Relaxed structures from a DFT study of these cases:
- Al vacancy in Mo3Al (Pm-3n)
- interstitial Mo in Mo3Al (Pm-3n)
- Mo on Al's site in Mo3Al (Pm-3n)
- interstitial Al in Mo3Al (Pm-3n)
- Al on Mo's site in Mo3Al (Pm-3n)
- Mo vacancy in Mo3Al (Pm-3n)

They can include metastable forms and reference structures, such as a clean host or a free molecule. Learned potentials proposed many of the starting structures, and made any amorphous part.

A periodic cell (Al55Mo161), relaxed in r2SCAN:
216
Lattice="14.8408 0 0 0 14.8408 0 0 0 14.8408" pbc="T T T"
Al 0.003 0 0.016
Al 4.955 0 0
Mo 2.485 1.242 0.008
Mo 7.422 1.237 0.003
Mo 2.477 3.718 0.005
Mo 7.422 3.711 -0.001
Mo 12.367 3.71 0
Al 0.002 4.945 0
Al 4.95 4.948 -0.001
Al 9.895 4.946 0.001
Mo 7.422 6.184 -0.001
Mo 12.369 6.183 0
Mo 7.422 8.656 -0.001
Mo 12.369 8.657 0
Al 0.002 9.896 0
Al 4.95 9.892 -0.001
Al 9.895 9.894 0.001
Mo 2.477 11.123 0.005
Mo 7.422 11.13 -0.001
Mo 12.367 11.131 0
Mo 2.485 13.599 0.008
Mo 7.422 13.604 0.003
Mo 4.942 2.478 1.235
Mo 9.892 2.471 1.236
Mo 14.829 2.465 1.231
Mo 0.005 7.42 1.235
Mo 4.948 7.42 1.237
Mo 9.896 7.42 1.238
Mo 4.942 12.363 1.235
Mo 9.892 12.37 1.236
Mo 14.829 12.376 1.231
Al 1.237 0 2.473
Mo 3.765 0 2.473
Mo 6.193 0 2.473
Mo 8.657 0 2.473
Mo 11.121 0 2.473
Mo 13.55 0 2.473
Al 2.471 2.458 2.473
Al 7.415 2.476 2.473
Al 12.359 2.474 2.473
Mo 1.238 4.94 2.473
Mo 3.711 4.941 2.473
Mo 8.658 4.947 2.473
Mo 11.133 4.948 2.473
Mo 13.608 4.94 2.473
Mo 6.184 4.952 2.473
Al 2.476 7.42 2.473
Al 7.422 7.42 2.473
Al 12.374 7.42 2.473
Mo 1.238 9.9 2.473
Mo 3.711 9.9 2.473
Mo 6.184 9.889 2.473
Mo 8.658 9.893 2.473
Mo 11.133 9.892 2.473
Mo 13.608 9.901 2.473
Al 2.471 12.383 2.473
Al 7.415 12.365 2.473
Al 12.359 12.367 2.473
Mo 4.942 2.478 3.711
Mo 9.892 2.471 3.711
Mo 14.829 2.465 3.716
Mo 0.005 7.42 3.712
Mo 4.948 7.42 3.71
Mo 9.896 7.42 3.709
Mo 4.942 12.363 3.711
Mo 9.892 12.37 3.711
Mo 14.829 12.376 3.716
Al 0.003 0 4.931
Al 4.955 0 4.947
Al 9.899 0 4.949
Mo 2.485 1.242 4.938
Mo 7.422 1.237 4.944
Mo 2.477 3.718 4.942
Mo 7.422 3.711 4.948
Mo 12.367 3.71 4.947
Al 0.002 4.945 4.947
Al 4.95 4.948 4.948
Al 9.895 4.946 4.946
Mo 2.473 6.183 4.949
Mo 7.422 6.184 4.947
Mo 12.369 6.183 4.947
Mo 2.473 8.658 4.949
Mo 7.422 8.656 4.947
Mo 12.369 8.657 4.947
Al 0.002 9.896 4.947
Al 4.95 9.892 4.948
Al 9.895 9.894 4.946
Mo 2.477 11.123 4.942
Mo 7.422 11.13 4.948
Mo 12.367 11.131 4.947
Mo 2.485 13.599 4.938
Mo 7.422 13.604 4.944
Mo 12.372 1.238 4.951
Mo 12.372 13.603 4.951
Mo 4.948 2.474 6.183
Mo 9.892 2.474 6.184
Mo 14.837 2.469 6.191
Mo 0.001 7.42 6.184
Mo 4.946 7.42 6.184
Mo 9.894 7.42 6.184
Mo 4.948 12.367 6.183
Mo 9.892 12.367 6.184
Mo 14.837 12.372 6.191
Mo 1.235 0 7.414
Mo 3.706 0 7.413
Mo 6.181 0 7.422
Mo 8.656 0 7.421
Mo 11.13 0 7.425
Mo 13.603 0 7.414
Al 2.472 2.473 7.418
Al 7.419 2.473 7.42
Al 12.364 2.474 7.422
Mo 1.237 4.945 7.419
Mo 3.71 4.948 7.421
Mo 6.184 4.946 7.421
Mo 8.657 4.946 7.42
Mo 11.13 4.947 7.419
Mo 13.604 4.947 7.422
Al 2.473 7.42 7.422
Al 7.42 7.42 7.421
Al 12.368 7.42 7.42
Mo 1.237 9.895 7.419
Mo 3.71 9.893 7.421
Mo 6.184 9.895 7.421
Mo 8.657 9.894 7.42
Mo 11.13 9.894 7.419
Mo 13.604 9.894 7.422
Al 2.472 12.368 7.418
Al 7.419 12.368 7.42
Al 12.364 12.366 7.422
Mo 0 2.476 8.656
Mo 4.945 2.474 8.657
Mo 9.892 2.474 8.658
Mo 0 7.42 8.657
Mo 4.947 7.42 8.657
Mo 9.895 7.42 8.657
Mo 0 12.365 8.656
Mo 4.945 12.367 8.657
Mo 9.892 12.367 8.658
Al 4.94 0 9.894
Al 9.892 0 9.894
Al 14.838 0 9.894
Mo 2.469 1.238 9.894
Mo 7.418 1.236 9.894
Mo 12.366 1.236 9.894
Mo 2.473 3.71 9.894
Mo 7.42 3.71 9.894
Mo 12.368 3.711 9.894
Al 0.001 4.948 9.894
Al 4.947 4.947 9.894
Al 9.894 4.947 9.894
Mo 2.474 6.183 9.894
Mo 7.419 6.183 9.894
Mo 12.367 6.184 9.894
Mo 2.474 8.658 9.894
Mo 7.419 8.658 9.894
Mo 12.367 8.657 9.894
Al 0.001 9.892 9.894
Al 4.947 9.894 9.894
Al 9.894 9.893 9.894
Mo 2.473 11.13 9.894
Mo 7.42 11.131 9.894
Mo 12.368 11.13 9.894
Mo 2.469 13.602 9.894
Mo 7.418 13.605 9.894
Mo 12.366 13.604 9.894
Mo 0 2.476 11.132
Mo 4.945 2.474 11.131
Mo 9.892 2.474 11.13
Mo 0 7.42 11.131
Mo 4.947 7.42 11.13
Mo 9.895 7.42 11.131
Mo 0 12.365 11.132
Mo 4.945 12.367 11.131
Mo 9.892 12.367 11.13
Mo 1.235 0 12.374
Mo 3.706 0 12.375
Mo 6.181 0 12.366
Mo 8.656 0 12.367
Mo 11.13 0 12.362
Mo 13.603 0 12.374
Al 2.472 2.473 12.37
Al 7.419 2.473 12.368
Al 12.364 2.474 12.366
Mo 1.237 4.945 12.369
Mo 3.71 4.948 12.367
Mo 6.184 4.946 12.367
Mo 8.657 4.946 12.368
Mo 11.13 4.947 12.368
Mo 13.604 4.947 12.366
Al 2.473 7.42 12.366
Al 7.42 7.42 12.367
Al 12.368 7.42 12.367
Mo 1.237 9.895 12.369
Mo 3.71 9.893 12.367
Mo 6.184 9.895 12.367
Mo 8.657 9.894 12.368
Mo 11.13 9.894 12.368
Mo 13.604 9.894 12.366
Al 2.472 12.368 12.37
Al 7.419 12.368 12.368
Al 12.364 12.366 12.366
Mo 4.948 2.474 13.604
Mo 9.892 2.474 13.603
Mo 14.837 2.469 13.596
Mo 0.001 7.42 13.604
Mo 4.946 7.42 13.603
Mo 9.894 7.42 13.604
Mo 4.948 12.367 13.604
Mo 9.892 12.367 13.603
Mo 14.837 12.372 13.596
Al 9.899 0 14.838
Mo 12.372 1.238 14.836
Mo 2.473 6.183 14.839
Mo 2.473 8.658 14.839
Mo 12.372 13.603 14.836

A periodic cell (Al53Mo163), relaxed in r2SCAN:
216
Lattice="14.8408 0 0 0 14.8408 0 0 0 14.8408" pbc="T T T"
Mo 0 0 0
Al 4.967 0 0
Al 9.874 0 0
Mo 2.489 1.235 0
Mo 7.42 1.239 0
Mo 12.352 1.235 0
Mo 2.462 3.712 0
Mo 7.42 3.715 0
Mo 12.378 3.712 0
Al 4.944 4.949 0
Al 9.897 4.949 0
Al 0 4.967 0
Mo 2.475 6.187 0
Mo 7.42 6.185 0
Mo 12.366 6.187 0
Mo 2.475 8.654 0
Mo 7.42 8.656 0
Mo 12.366 8.654 0
Al 0 9.874 0
Al 4.944 9.892 0
Al 9.897 9.892 0
Mo 2.462 11.129 0
Mo 7.42 11.126 0
Mo 12.378 11.129 0
Mo 2.489 13.606 0
Mo 7.42 13.602 0
Mo 12.352 13.606 0
Mo 0 2.489 1.235
Mo 4.95 2.48 1.238
Mo 9.891 2.48 1.238
Mo 0 7.42 1.239
Mo 4.947 7.42 1.237
Mo 9.894 7.42 1.237
Mo 0 12.352 1.235
Mo 4.95 12.361 1.238
Mo 9.891 12.361 1.238
Mo 1.235 0 2.489
Mo 3.712 0 2.462
Mo 6.187 0 2.475
Mo 8.654 0 2.475
Mo 11.129 0 2.462
Mo 13.606 0 2.489
Al 2.478 2.478 2.478
Al 7.42 2.475 2.472
Al 12.363 2.478 2.478
Mo 1.238 4.95 2.48
Mo 3.709 4.949 2.474
Mo 6.183 4.948 2.473
Mo 8.658 4.948 2.473
Mo 11.131 4.949 2.474
Mo 13.603 4.95 2.48
Al 2.472 7.42 2.475
Al 7.42 7.42 2.475
Al 12.369 7.42 2.475
Mo 1.238 9.891 2.48
Mo 3.709 9.892 2.474
Mo 6.183 9.892 2.473
Mo 8.658 9.892 2.473
Mo 11.131 9.892 2.474
Mo 13.603 9.891 2.48
Al 2.478 12.363 2.478
Al 7.42 12.366 2.472
Al 12.363 12.363 2.478
Mo 0 2.462 3.712
Mo 4.949 2.474 3.709
Mo 9.892 2.474 3.709
Mo 0 7.42 3.715
Mo 4.946 7.42 3.711
Mo 9.895 7.42 3.711
Mo 0 12.378 3.712
Mo 4.949 12.366 3.709
Mo 9.892 12.366 3.709
Al 4.949 0 4.944
Al 9.892 0 4.944
Mo 2.48 1.238 4.95
Mo 7.42 1.237 4.947
Mo 12.361 1.238 4.95
Mo 2.474 3.709 4.949
Mo 7.42 3.711 4.946
Mo 12.366 3.709 4.949
Al 0 4.944 4.949
Al 4.947 4.947 4.947
Al 9.894 4.947 4.947
Mo 2.473 6.183 4.948
Mo 7.42 6.184 4.948
Mo 12.368 6.183 4.948
Mo 2.473 8.658 4.948
Mo 7.42 8.657 4.948
Mo 12.368 8.658 4.948
Al 0 9.897 4.949
Al 4.947 9.894 4.947
Al 9.894 9.894 4.947
Mo 2.474 11.131 4.949
Mo 7.42 11.13 4.946
Mo 12.366 11.131 4.949
Mo 2.48 13.603 4.95
Mo 7.42 13.604 4.947
Mo 12.361 13.603 4.95
Al 0 0 4.967
Mo 0 2.475 6.187
Mo 4.948 2.473 6.183
Mo 9.892 2.473 6.183
Mo 0 7.42 6.185
Mo 4.948 7.42 6.184
Mo 9.893 7.42 6.184
Mo 0 12.366 6.187
Mo 4.948 12.368 6.183
Mo 9.892 12.368 6.183
Mo 1.239 0 7.42
Mo 3.715 0 7.42
Mo 6.185 0 7.42
Mo 8.656 0 7.42
Mo 11.126 0 7.42
Mo 13.602 0 7.42
Al 2.475 2.472 7.42
Al 7.42 2.475 7.42
Al 12.366 2.472 7.42
Mo 1.237 4.947 7.42
Mo 3.711 4.946 7.42
Mo 6.184 4.948 7.42
Mo 8.657 4.948 7.42
Mo 11.13 4.946 7.42
Mo 13.604 4.947 7.42
Al 2.475 7.42 7.42
Al 7.42 7.42 7.42
Al 12.366 7.42 7.42
Mo 1.237 9.894 7.42
Mo 3.711 9.895 7.42
Mo 6.184 9.893 7.42
Mo 8.657 9.893 7.42
Mo 11.13 9.895 7.42
Mo 13.604 9.894 7.42
Al 2.475 12.369 7.42
Al 7.42 12.366 7.42
Al 12.366 12.369 7.42
Mo 0 2.475 8.654
Mo 4.948 2.473 8.658
Mo 9.892 2.473 8.658
Mo 0 7.42 8.656
Mo 4.948 7.42 8.657
Mo 9.893 7.42 8.657
Mo 0 12.366 8.654
Mo 4.948 12.368 8.658
Mo 9.892 12.368 8.658
Al 0 0 9.874
Al 4.949 0 9.897
Al 9.892 0 9.897
Mo 2.48 1.238 9.891
Mo 7.42 1.237 9.894
Mo 12.361 1.238 9.891
Mo 2.474 3.709 9.892
Mo 7.42 3.711 9.895
Mo 12.366 3.709 9.892
Al 0 4.944 9.892
Al 4.947 4.947 9.894
Al 9.894 4.947 9.894
Mo 2.473 6.183 9.892
Mo 7.42 6.184 9.893
Mo 12.368 6.183 9.892
Mo 2.473 8.658 9.892
Mo 7.42 8.657 9.893
Mo 12.368 8.658 9.892
Al 0 9.897 9.892
Al 4.947 9.894 9.894
Al 9.894 9.894 9.894
Mo 2.474 11.131 9.892
Mo 7.42 11.13 9.895
Mo 12.366 11.131 9.892
Mo 2.48 13.603 9.891
Mo 7.42 13.604 9.894
Mo 12.361 13.603 9.891
Mo 0 2.462 11.129
Mo 4.949 2.474 11.131
Mo 9.892 2.474 11.131
Mo 0 7.42 11.126
Mo 4.946 7.42 11.13
Mo 9.895 7.42 11.13
Mo 0 12.378 11.129
Mo 4.949 12.366 11.131
Mo 9.892 12.366 11.131
Mo 1.235 0 12.352
Mo 3.712 0 12.378
Mo 6.187 0 12.366
Mo 8.654 0 12.366
Mo 11.129 0 12.378
Mo 13.606 0 12.352
Al 2.478 2.478 12.363
Al 7.42 2.475 12.369
Al 12.363 2.478 12.363
Mo 1.238 4.95 12.361
Mo 3.709 4.949 12.366
Mo 6.183 4.948 12.368
Mo 8.658 4.948 12.368
Mo 11.131 4.949 12.366
Mo 13.603 4.95 12.361
Al 2.472 7.42 12.366
Al 7.42 7.42 12.366
Al 12.369 7.42 12.366
Mo 1.238 9.891 12.361
Mo 3.709 9.892 12.366
Mo 6.183 9.892 12.368
Mo 8.658 9.892 12.368
Mo 11.131 9.892 12.366
Mo 13.603 9.891 12.361
Al 2.478 12.363 12.363
Al 7.42 12.366 12.369
Al 12.363 12.363 12.363
Mo 0 2.489 13.606
Mo 4.95 2.48 13.603
Mo 9.891 2.48 13.603
Mo 0 7.42 13.602
Mo 4.947 7.42 13.604
Mo 9.894 7.42 13.604
Mo 0 12.352 13.606
Mo 4.95 12.361 13.603
Mo 9.891 12.361 13.603
